Relaxed structures from a DFT study of Al on Zr's site paired with one Zr vacancy in Al3Zr (I4/mmm)

They can include metastable forms and reference structures, such as a clean host or a free molecule. Learned potentials proposed many of the starting structures, and made any amorphous part.

A periodic cell (97 Al and 30 Zr atoms), relaxed in r2SCAN:
127
Lattice="8.0032 -8.0032 0 -8.0032 -8.0032 0 0 0 -17.2244" pbc="T T T"
Al 4.002 -9.996 -17.217
Zr 0 -12.013 -15.179
Zr -7.995 -8 -15.186
Zr -3.996 -7.999 -15.188
Zr 0.005 -8.002 -15.152
Zr 4.014 -8 -15.165
Zr -3.997 -4.002 -15.2
Zr 0.009 -4 -15.191
Zr 4.003 -4.005 -15.214
Al -5.995 -10.003 -15.07
Al -1.992 -10.001 -15.086
Al 1.997 -9.996 -15.072
Al -1.986 -6.006 -15.079
Al 6.005 -6.004 -15.054
Al -5.996 -6.004 -15.045
Al 2.002 -6.011 -15.05
Al -1.991 -2.001 -15.042
Al 0 -14.007 -12.912
Al -2.007 -12.01 -12.929
Al 2.002 -12.002 -12.92
Al -4.001 -10.004 -12.929
Al -0.001 -10.007 -12.93
Al 3.999 -10.004 -12.919
Al -5.999 -8.002 -12.913
Al -1.999 -7.997 -12.924
Al 2.004 -8 -12.915
Al 6.003 -8 -12.914
Al -3.999 -6.001 -12.912
Al 0.001 -5.997 -12.911
Al 4.003 -6.001 -12.912
Al -1.994 -3.995 -12.914
Al 2.003 -3.996 -12.912
Al 0.008 -1.996 -12.915
Al -3.993 -11.999 -10.752
Al -0.011 -11.994 -10.759
Al 3.991 -11.991 -10.753
Al -8.001 -8.001 -10.768
Al -3.991 -8.002 -10.763
Al -0.004 -8.016 -10.763
Al 3.986 -8.004 -10.774
Al 0.002 -3.989 -10.783
Zr -5.995 -9.997 -10.653
Zr -2.007 -10.006 -10.706
Zr 1.997 -10 -10.698
Zr 1.999 -14 -10.635
Zr 6 -9.997 -10.648
Zr -1.997 -5.994 -10.64
Zr 1.996 -5.994 -10.648
Zr 5.996 -6.011 -10.64
Al -0.013 -13.981 -8.585
Al -2.005 -11.954 -8.561
Al 1.975 -11.947 -8.587
Al -0.051 -10.021 -8.572
Al -1.998 -8.071 -8.561
Al 1.981 -8.054 -8.585
Al -5.978 -7.999 -8.597
Al 5.983 -8.011 -8.604
Al -3.996 -5.983 -8.593
Al -0.006 -6.012 -8.598
Al 3.983 -6.019 -8.593
Al -2.016 -3.985 -8.605
Al 2.021 -3.992 -8.595
Al 0.012 -1.991 -8.618
Al -3.907 -10.001 -8.538
Al 3.93 -9.99 -8.547
Zr 2.009 -13.984 -6.566
Zr -6.014 -9.986 -6.572
Al -0.018 -8.088 -6.618
Zr 5.968 -6.056 -6.574
Zr -2.01 -5.954 -6.575
Zr 1.972 -5.986 -6.569
Zr -1.948 -1.986 -6.58
Al -0.073 -12.001 -6.456
Al 1.933 -10.172 -6.491
Al -3.945 -8.027 -6.461
Al 0.012 -15.982 -6.426
Al -3.981 -11.998 -6.442
Al 4.009 -11.964 -6.441
Al 3.873 -8.107 -6.364
Al 0.006 -3.99 -6.412
Al -1.97 -10.055 -6.3
Al -1.916 -7.992 -4.352
Al 0.008 -13.977 -4.32
Al -2.039 -12.085 -4.313
Al 1.962 -11.922 -4.304
Al -4.011 -10.003 -4.323
Al 4.07 -9.999 -4.313
Zr 1.578 -8.441 -4.29
Al -5.982 -7.975 -4.319
Al 6.02 -7.987 -4.312
Al 3.887 -6.113 -4.31
Al -3.986 -5.964 -4.323
Al 0.013 -5.934 -4.301
Al -1.997 -3.99 -4.305
Al 2.013 -3.994 -4.302
Al 0.022 -1.982 -4.299
Al -5.986 -9.993 -2.188
Al -1.986 -10.019 -2.202
Al -0.199 -7.99 -2.154
Al 1.914 -6.109 -2.24
Al -5.988 -5.99 -2.196
Al -1.989 -5.955 -2.185
Al 5.989 -6.009 -2.192
Al -1.988 -1.995 -2.194
Zr -0.002 -12.012 -2.069
Zr -3.971 -7.999 -2.079
Zr 3.99 -4.011 -2.058
Zr -7.988 -7.99 -2.031
Zr 4.015 -8.033 -2.039
Zr -3.994 -3.992 -2.039
Zr 0.01 -3.957 -2.031
Al 1.949 -9.963 -1.932
Al 0.015 -6.054 -0.063
Al 0.006 -14 -0.005
Al -1.992 -11.997 -0.026
Al 1.991 -12.005 -0.005
Al -3.981 -9.996 -0.032
Al -0.015 -9.974 -0.013
Al -5.983 -7.996 -0.012
Al -1.953 -8.009 -0.031
Al 1.968 -7.993 -0.001
Al 6.002 -8.002 -0.003
Al -3.976 -6.003 -0.025
Al 3.981 -6.02 -0.021
Al -1.99 -4.012 -0.014
Al 2.002 -4.011 -0.022
Al 0.011 -1.992 0.001

A periodic cell (97 Al and 30 Zr atoms), relaxed in r2SCAN:
127
Lattice="8.0032 -8.0032 0 -8.0032 -8.0032 0 0 0 -17.2244" pbc="T T T"
Zr -3.999 -11.998 -15.197
Zr 0.002 -12.002 -15.155
Zr -3.996 -8.003 -15.212
Zr -0.001 -7.988 -15.175
Zr 4 -7.995 -15.204
Zr 8.003 -8.002 -15.183
Zr -3.996 -4.003 -15.176
Zr -0.002 -3.995 -15.186
Al -1.992 -13.994 -15.076
Al 2 -14.001 -15.062
Al -6 -9.999 -15.068
Al -1.988 -10.004 -15.076
Al 1.993 -10.006 -15.074
Al 6.002 -9.998 -15.051
Al -2.001 -5.998 -15.056
Al 2.001 -5.99 -15.04
Al -0.003 -14.006 -12.911
Al -2.003 -12.006 -12.925
Al 2.005 -12.008 -12.919
Al -4.004 -10.003 -12.93
Al 0.001 -10.001 -12.934
Al 3.999 -10.003 -12.923
Al -6.002 -8.005 -12.918
Al -2.004 -8.001 -12.927
Al 2.002 -8.001 -12.923
Al 6.003 -8.001 -12.917
Al -3.994 -6.007 -12.913
Al -0.002 -6 -12.914
Al 3.997 -5.996 -12.914
Al -2 -4.004 -12.914
Al 1.995 -3.998 -12.916
Al -0.002 -1.999 -12.918
Al -4.003 -11.995 -10.767
Al -0.001 -11.988 -10.765
Al -3.995 -8.018 -10.753
Al -0.003 -8.028 -10.769
Al 3.993 -8.008 -10.759
Al 7.997 -8.004 -10.785
Al -4.003 -4.008 -10.765
Al -0.007 -4.006 -10.764
Zr -2.011 -10.004 -10.719
Zr 2.007 -10.008 -10.709
Zr 5.999 -10.005 -10.659
Zr 1.989 -2 -10.664
Zr -6 -6.012 -10.648
Zr -1.995 -6.016 -10.631
Zr 1.993 -6.006 -10.624
Zr 6 -5.999 -10.643
Al 0 -14.001 -8.603
Al 2.016 -11.975 -8.605
Al -1.996 -11.912 -8.563
Al -3.935 -10.002 -8.56
Al -0.013 -10.008 -8.606
Al 3.956 -10.011 -8.6
Al -5.993 -8.016 -8.608
Al 5.974 -8.003 -8.605
Al -3.995 -6.024 -8.591
Al -0.007 -6.031 -8.577
Al 4.005 -5.99 -8.596
Al -2.026 -4.002 -8.601
Al 2.013 -3.977 -8.607
Al -0.014 -1.994 -8.619
Al -1.963 -8.118 -8.515
Al 1.97 -8.067 -8.546
Al 0.033 -11.977 -6.69
Zr 5.994 -9.997 -6.568
Zr -5.996 -6.026 -6.571
Zr -1.994 -5.992 -6.564
Zr 5.98 -6.024 -6.577
Zr 2.007 -5.944 -6.575
Zr 1.95 -1.988 -6.577
Al 2.135 -9.982 -6.532
Al -0.012 -15.992 -6.417
Al 3.975 -12 -6.431
Al -3.94 -11.912 -6.445
Al -3.922 -8.089 -6.449
Al 0.058 -8.106 -6.368
Al 3.976 -7.981 -6.44
Al -0.017 -3.996 -6.422
Al -1.821 -10.078 -6.202
Al 0.032 -13.945 -4.332
Al -2.038 -12.055 -4.274
Zr 0.505 -10.516 -4.332
Al -4.041 -9.989 -4.312
Al 3.902 -10.018 -4.301
Al -6.005 -7.976 -4.313
Al -1.919 -8.027 -4.298
Al 5.968 -7.977 -4.303
Al 1.978 -7.942 -4.316
Al -4.011 -6.009 -4.317
Al -0.011 -5.972 -4.321
Al 3.984 -6 -4.316
Al -2.044 -3.991 -4.309
Al 1.988 -3.985 -4.314
Al -0.022 -1.981 -4.3
Al -1.865 -10.097 -2.267
Al -6.016 -9.985 -2.19
Al 5.982 -9.99 -2.199
Al -5.98 -6.017 -2.189
Al -2.011 -5.999 -2.195
Al 1.996 -5.985 -2.196
Al 5.97 -5.994 -2.173
Al 0.029 -12.212 -2.135
Zr 3.989 -11.992 -2.057
Zr -3.982 -8.026 -2.056
Zr 3.969 -3.983 -2.052
Zr -0.011 -15.987 -2.048
Al 1.952 -10.038 -1.95
Zr 0.017 -7.973 -2.049
Zr 3.995 -7.988 -2.034
Zr -0.017 -3.984 -2.029
Al -1.939 -11.99 -0.073
Al 0.006 -13.969 -0.015
Al 1.968 -12.019 -0.008
Al -3.984 -10.006 -0.027
Al -0.006 -10.032 -0.012
Al 3.997 -10.011 -0.006
Al -6.004 -7.991 -0.023
Al -1.983 -8.021 -0.026
Al 1.99 -7.995 0.001
Al 6.002 -7.982 -0.016
Al -4.01 -5.993 -0.023
Al -0.008 -5.997 -0.005
Al 4.017 -5.986 -0.019
Al -2.01 -3.989 -0.004
Al 1.997 -3.987 -0.004
Al -0.01 -1.987 -0.006

A periodic cell (97 Al and 30 Zr atoms), relaxed in r2SCAN:
127
Lattice="8.0032 -8.0032 0 -8.0032 -8.0032 0 0 0 -17.2244" pbc="T T T"
Zr -4.002 -11.984 -15.167
Zr -0.007 -11.996 -15.184
Zr 3.994 -11.991 -15.196
Zr -4.007 -8.001 -15.184
Zr -0.007 -7.993 -15.194
Zr 3.996 -7.988 -15.193
Zr 7.989 -7.988 -15.195
Zr -0.011 -3.982 -15.194
Al 1.995 -14.001 -15.056
Al -2.005 -9.995 -15.073
Al 2.001 -9.993 -15.083
Al -2.012 -5.987 -15.053
Al 1.995 -5.982 -15.052
Al 5.993 -5.995 -15.061
Al 5.992 -9.989 -15.046
Al 1.984 -1.984 -15.043
Al 0.05 -10.036 -12.981
Al -2.049 -7.95 -12.973
Al 0.001 -14.022 -12.906
Al -2.002 -12.045 -12.936
Al 2.011 -12.021 -12.924
Al -4.039 -9.991 -12.901
Al 3.98 -9.995 -12.918
Al -6.014 -7.999 -12.906
Al 2.027 -7.978 -12.942
Al 5.976 -7.979 -12.907
Al -4.018 -6.011 -12.91
Al 3.986 -5.981 -12.894
Al -0.004 -5.948 -12.94
Al -2.018 -3.988 -12.919
Al 1.98 -3.987 -12.904
Al -0.025 -1.978 -12.919
Al -0.025 -7.98 -11.054
Al -1.901 -10.095 -10.973
Al 0.033 -12.038 -10.778
Al 3.982 -12.01 -10.784
Al 7.97 -7.986 -10.763
Al -0.027 -3.995 -10.755
Al -4.022 -11.947 -10.734
Zr 1.952 -10.005 -10.681
Zr 5.967 -9.986 -10.656
Al -3.888 -8.142 -10.65
Al 3.955 -7.997 -10.738
Zr -5.97 -6.069 -10.663
Zr -2.006 -5.981 -10.694
Zr 1.987 -5.981 -10.667
Zr 1.925 -1.997 -10.686
Zr -2.019 -13.974 -10.631
Zr -1.574 -8.517 -8.678
Al 0.01 -13.881 -8.577
Al 2.202 -12.102 -8.626
Al -1.976 -11.759 -8.626
Al -4.003 -9.999 -8.631
Al 3.88 -9.978 -8.572
Al 1.842 -8.075 -8.565
Al -6.029 -8.042 -8.616
Al 5.968 -7.973 -8.6
Al -3.89 -6.234 -8.608
Al -0.028 -5.96 -8.626
Al 3.974 -5.972 -8.603
Al -2.07 -4.019 -8.61
Al 1.995 -3.967 -8.622
Al -0.049 -2.011 -8.616
Al 0.383 -10.387 -8.13
Zr 5.965 -9.994 -6.569
Al -3.853 -8.177 -6.588
Zr -5.946 -6.078 -6.576
Zr 1.989 -5.96 -6.563
Zr 5.96 -5.976 -6.578
Zr 1.91 -1.997 -6.55
Al -0.037 -15.955 -6.457
Al -3.992 -11.932 -6.506
Al 3.907 -8.019 -6.483
Zr -1.965 -6.042 -6.542
Al -3.994 -4.069 -6.487
Al -0.034 -4.007 -6.463
Al -1.874 -10.09 -6.284
Al 0.098 -8.147 -6.33
Al 2.119 -10.163 -6.178
Al 0.001 -14.004 -4.359
Al 2.062 -12.089 -4.263
Al -2.01 -12.036 -4.304
Al -4.044 -9.977 -4.319
Al 4.061 -9.998 -4.253
Al -6.011 -8 -4.322
Al -2.004 -7.96 -4.267
Al 5.983 -7.968 -4.325
Al 2.027 -7.941 -4.287
Al -3.983 -6.05 -4.324
Al -0.001 -5.992 -4.306
Al 3.989 -5.969 -4.337
Al -2.002 -4.018 -4.316
Al 1.973 -3.985 -4.317
Al -0.032 -1.98 -4.303
Al 0.022 -10.003 -4.244
Al -2.005 -13.99 -2.165
Al -2.003 -9.986 -2.17
Al 2.015 -9.994 -2.162
Al 6.006 -9.988 -2.16
Al -6.001 -6.004 -2.168
Al -2.006 -5.995 -2.174
Al 2 -5.973 -2.184
Al 1.983 -1.982 -2.186
Zr -4.001 -11.976 -2.066
Zr 0.005 -11.987 -2.085
Zr -0.011 -15.986 -2.04
Zr 4.006 -11.994 -2.037
Zr -4.01 -7.998 -2.033
Zr 0.006 -7.989 -2.042
Zr 4.001 -7.984 -2.041
Zr -0.011 -3.985 -2.027
Al -0.006 -13.988 -0.009
Al -2.005 -11.989 -0.012
Al 1.995 -11.997 -0.008
Al -4.01 -9.996 -0.005
Al -0.002 -9.997 -0.009
Al 3.998 -9.989 -0.004
Al -6.011 -7.995 -0.003
Al -2.006 -8 -0.005
Al 2 -7.991 -0.003
Al 5.996 -7.985 -0.004
Al -4.007 -5.996 -0.002
Al -0.008 -5.988 -0.001
Al 4 -5.979 -0.006
Al -2.006 -3.983 -0.001
Al 1.998 -3.978 -0.002
Al -0.003 -1.984 0

A periodic cell (97 Al and 30 Zr atoms), relaxed in r2SCAN:
127
Lattice="8.0032 -8.0032 0 -8.0032 -8.0032 0 0 0 -17.2244" pbc="T T T"
Al -0.017 -14.036 -17.219
Al -0.012 -2.01 -17.221
Zr -0.011 -12.027 -15.191
Zr -4.012 -8.018 -15.183
Zr -0.009 -8.021 -15.159
Zr 3.991 -8.02 -15.178
Zr -4.015 -4.02 -15.212
Zr -0.009 -4.015 -15.194
Zr 3.987 -4.02 -15.217
Zr -0.013 -0.016 -15.185
Al -2.005 -10.014 -15.09
Al 1.982 -10.014 -15.076
Al -6.013 -6.022 -15.054
Al -2.002 -6.026 -15.078
Al 1.982 -6.029 -15.061
Al 1.991 -2.015 -15.061
Al 5.988 -6.021 -15.046
Al -2.013 -2.018 -15.05
Al -0.009 -14.018 -12.914
Al -2.014 -12.021 -12.928
Al 1.99 -12.018 -12.926
Al -4.016 -10.015 -12.929
Al -0.009 -10.018 -12.928
Al 3.987 -10.016 -12.924
Al -6.012 -8.012 -12.918
Al -2.012 -8.011 -12.92
Al 1.992 -8.013 -12.922
Al 5.988 -8.014 -12.918
Al -4.013 -6.015 -12.917
Al -0.012 -6.012 -12.913
Al 3.989 -6.017 -12.919
Al -2.009 -4.012 -12.917
Al 1.988 -4.014 -12.917
Al -0.008 -2.01 -12.915
Al -0.014 -11.998 -10.755
Al 3.981 -12.002 -10.757
Al -4.006 -8.014 -10.764
Al -0.011 -8.026 -10.759
Al 3.981 -8.014 -10.776
Al 7.995 -8.008 -10.772
Al -0.01 -4.007 -10.783
Al 3.996 -4.005 -10.773
Zr -2.02 -10.014 -10.69
Zr 1.994 -10.007 -10.702
Zr 5.991 -10.009 -10.657
Zr 1.988 -6.006 -10.657
Zr 1.992 -2.005 -10.664
Zr 1.991 -14.01 -10.643
Zr -2.011 -6.008 -10.639
Zr 5.993 -6.015 -10.641
Al -0.011 -13.979 -8.591
Al -2.009 -11.951 -8.572
Al 1.966 -11.934 -8.57
Al -3.95 -10.006 -8.577
Al -0.023 -10.016 -8.575
Al 3.922 -10.001 -8.557
Al -2.002 -8.081 -8.566
Al 1.971 -8.072 -8.575
Al -5.992 -8.004 -8.6
Al 5.98 -8.023 -8.617
Al -4.014 -6 -8.591
Al -0.012 -6.021 -8.604
Al 3.985 -6.024 -8.607
Al -2.027 -3.996 -8.613
Al 2.011 -4 -8.611
Al 0.003 -2.005 -8.627
Zr 1.991 -13.989 -6.553
Al -0.06 -8.113 -6.602
Zr -2.023 -5.986 -6.575
Zr 1.992 -5.959 -6.587
Zr 5.974 -6.049 -6.59
Zr -1.958 -2.002 -6.592
Zr 1.997 -2 -6.575
Al -0.19 -11.957 -6.467
Al 3.977 -11.952 -6.46
Al -3.897 -11.921 -6.464
Al -3.918 -8.089 -6.469
Al 1.806 -10.207 -6.35
Al 3.893 -8.113 -6.445
Al -7.997 -7.996 -6.436
Al -0.01 -3.996 -6.445
Zr 1.766 -8.121 -4.368
Al -1.969 -7.986 -4.366
Al -0.018 -14.037 -4.318
Al -2.064 -12.116 -4.314
Al -0.162 -10.197 -4.32
Al -4.007 -10.027 -4.32
Al 4.012 -10.021 -4.325
Al -5.985 -8.004 -4.317
Al 5.985 -8.019 -4.333
Al 3.93 -6.07 -4.322
Al -4.001 -6.004 -4.314
Al -0.038 -5.874 -4.3
Al -2.03 -3.991 -4.311
Al 2.014 -4.01 -4.298
Al 0.002 -2.001 -4.307
Al 1.98 -12.074 -4.246
Al -2.002 -10.056 -2.185
Al -0.142 -8.008 -2.235
Al 1.915 -6.07 -2.199
Al -5.998 -6.042 -2.158
Al -1.99 -5.994 -2.186
Al 5.964 -6.039 -2.206
Al -2.02 -2.018 -2.195
Al 2.005 -2.007 -2.204
Al 1.891 -9.991 -2.137
Zr -3.979 -8.028 -2.073
Zr 3.995 -8.043 -2.051
Zr -0.039 -12.098 -2.032
Zr -4.016 -4.024 -2.039
Zr -0.018 -3.96 -2.029
Zr 3.98 -4.019 -2.046
Zr -0.01 -0.022 -2.03
Al -0.013 -9.979 -0.057
Al -0.005 -6.077 -0.067
Al -2.011 -12.018 -0.014
Al 1.976 -12.027 -0.014
Al -3.993 -10.009 -0.024
Al 3.962 -10.015 -0.016
Al -5.999 -8.023 -0.007
Al -1.95 -8.026 -0.042
Al 1.935 -8.025 -0.038
Al 5.975 -8.027 -0.007
Al -3.989 -6.035 -0.021
Al 3.959 -6.039 -0.021
Al -2.008 -4.03 -0.015
Al 1.979 -4.021 -0.019

A periodic cell (150 Al and 50 Zr atoms), relaxed in r2SCAN:
200
Lattice="-10.004 10.004 -8.6122 -10.004 10.004 8.6122 10.004 10.004 -8.6122" pbc="T T T"
Al -2.001 18.007 -15.059
Al -2.001 16.006 -12.918
Al 2.001 16.006 -12.918
Al -4.002 18.007 -12.918
Al 0 18.007 -12.918
Al -2.001 20.008 -12.918
Al -4.002 22.009 -12.918
Al -4.002 16.006 -10.777
Al 0 16.006 -10.777
Al -4.002 20.008 -10.777
Zr -6.002 14.006 -10.658
Zr -2.001 14.006 -10.658
Zr 2.001 14.006 -10.658
Zr -6.002 18.007 -10.658
Zr -2.001 18.007 -10.658
Zr -6.002 22.009 -10.658
Al -8.003 10.004 -8.612
Al -4.002 10.004 -8.612
Al 0 10.004 -8.612
Al 4.002 10.004 -8.612
Al 8.003 10.004 -8.612
Al -6.002 12.005 -8.612
Al -2.001 12.005 -8.612
Al 2.001 12.005 -8.612
Al 6.002 12.005 -8.612
Al -8.003 14.006 -8.612
Al -4.002 14.006 -8.612
Al 0 14.006 -8.612
Al 4.002 14.006 -8.612
Al -6.002 16.006 -8.612
Al -2.001 16.006 -8.612
Al 2.001 16.006 -8.612
Al -8.003 18.007 -8.612
Al -4.002 18.007 -8.612
Al 0 18.007 -8.612
Al -6.002 20.008 -8.612
Al -2.001 20.008 -8.612
Al -8.003 22.009 -8.612
Al -4.002 22.009 -8.612
Al -6.002 24.01 -8.612
Al -8.003 26.01 -8.612
Zr -10.004 10.004 -6.566
Zr -6.002 10.004 -6.566
Zr -2.001 10.004 -6.566
Zr 2.001 10.004 -6.566
Zr 6.002 10.004 -6.566
Zr -10.004 14.006 -6.566
Zr -6.002 14.006 -6.566
Zr -2.001 14.006 -6.566
Zr 2.001 14.006 -6.566
Zr -10.004 18.007 -6.566
Zr -6.002 18.007 -6.566
Zr -2.001 18.007 -6.566
Zr -10.004 22.009 -6.566
Zr -6.002 22.009 -6.566
Zr -10.004 26.011 -6.566
Al -8.003 8.003 -6.447
Al -4.002 8.003 -6.447
Al 0 8.003 -6.447
Al 4.002 8.003 -6.447
Al -12.005 12.005 -6.447
Al -8.003 12.005 -6.447
Al -4.002 12.005 -6.447
Al 0 12.005 -6.447
Al 4.002 12.005 -6.447
Al -12.005 16.006 -6.447
Al -8.003 16.006 -6.447
Al -4.002 16.006 -6.447
Al 0 16.006 -6.447
Al -12.005 20.008 -6.447
Al -8.003 20.008 -6.447
Al -4.002 20.008 -6.447
Al -12.005 24.01 -6.447
Al -8.003 24.01 -6.447
Al -4.002 6.002 -4.306
Al 0 6.002 -4.306
Al 4.002 6.002 -4.306
Al -6.002 8.003 -4.306
Al -2.001 8.003 -4.306
Al 2.001 8.003 -4.306
Al -8.003 10.004 -4.306
Al -4.002 10.004 -4.306
Al 0 10.004 -4.306
Al 4.002 10.004 -4.306
Al -10.004 12.005 -4.306
Al -6.002 12.005 -4.306
Al -2.001 12.005 -4.306
Al 2.001 12.005 -4.306
Al -12.005 14.006 -4.306
Al -8.003 14.006 -4.306
Al -4.002 14.006 -4.306
Al 0 14.006 -4.306
Al 4.002 14.006 -4.306
Al -14.006 16.006 -4.306
Al -10.004 16.006 -4.306
Al -6.002 16.006 -4.306
Al -2.001 16.006 -4.306
Al 2.001 16.006 -4.306
Al -12.005 18.007 -4.306
Al -8.003 18.007 -4.306
Al -4.002 18.007 -4.306
Al 0 18.007 -4.306
Al -14.006 20.008 -4.306
Al -10.004 20.008 -4.306
Al -6.002 20.008 -4.306
Al -2.001 20.008 -4.306
Al -12.005 22.009 -4.306
Al -8.003 22.009 -4.306
Al -4.002 22.009 -4.306
Al -14.006 24.01 -4.306
Al -10.004 24.01 -4.306
Al -6.002 24.01 -4.306
Al -6.002 6.002 -2.165
Al -2.001 6.002 -2.165
Al 2.001 6.002 -2.165
Al -10.004 10.004 -2.165
Al -6.002 10.004 -2.165
Al -2.001 10.004 -2.165
Al 2.001 10.004 -2.165
Al -14.006 14.006 -2.165
Al -10.004 14.006 -2.165
Al -6.002 14.006 -2.165
Al -2.001 14.006 -2.165
Al 2.001 14.006 -2.165
Al -14.006 18.007 -2.165
Al -10.004 18.007 -2.165
Al -6.002 18.007 -2.165
Al -2.001 18.007 -2.165
Al -14.006 22.009 -2.165
Al -10.004 22.009 -2.165
Al -6.002 22.009 -2.165
Zr -4.002 4.002 -2.046
Zr 0 4.002 -2.046
Zr -8.003 8.003 -2.046
Zr -4.002 8.003 -2.046
Zr 0 8.003 -2.046
Zr -12.005 12.005 -2.046
Zr -8.003 12.005 -2.046
Zr -4.002 12.005 -2.046
Zr 0 12.005 -2.046
Zr -16.006 16.006 -2.046
Zr -12.005 16.006 -2.046
Zr -8.003 16.006 -2.046
Zr -4.002 16.006 -2.046
Zr 0 16.006 -2.046
Zr -16.006 20.008 -2.046
Zr -12.005 20.008 -2.046
Zr -8.003 20.008 -2.046
Zr -4.002 20.008 -2.046
Al 0 2.001 0
Al -2.001 4.002 0
Al -4.002 6.002 0
Al 0 6.002 0
Al -6.002 8.003 0
Al -2.001 8.003 0
Al -8.003 10.004 0
Al -4.002 10.004 0
Al 0 10.004 0
Al -10.004 12.005 0
Al -6.002 12.005 0
Al -2.001 12.005 0
Al -12.005 14.006 0
Al -8.003 14.006 0
Al -4.002 14.006 0
Al 0 14.006 0
Al -14.006 16.006 0
Al -10.004 16.006 0
Al -6.002 16.006 0
Al -2.001 16.006 0
Al -16.006 18.007 0
Al -12.005 18.007 0
Al -8.003 18.007 0
Al -4.002 18.007 0
Al 0 18.007 0
Zr -4.002 4.002 2.046
Zr -8.003 8.003 2.046
Zr -4.002 8.003 2.046
Zr -12.005 12.005 2.046
Zr -8.003 12.005 2.046
Zr -4.002 12.005 2.046
Zr -16.006 16.006 2.046
Zr -12.005 16.006 2.046
Zr -8.003 16.006 2.046
Zr -4.002 16.006 2.046
Al -6.002 6.002 2.165
Al -10.004 10.004 2.165
Al -6.002 10.004 2.165
Al -14.006 14.006 2.165
Al -10.004 14.006 2.165
Al -6.002 14.006 2.165
Al -6.002 8.003 4.306
Al -8.003 10.004 4.306
Al -10.004 12.005 4.306
Al -6.002 12.005 4.306
Al -12.005 14.006 4.306
Al -8.003 14.006 4.306
Al -8.003 8.003 6.447
Al -12.005 12.005 6.447
Al -8.003 12.005 6.447
Zr -10.004 10.004 6.566
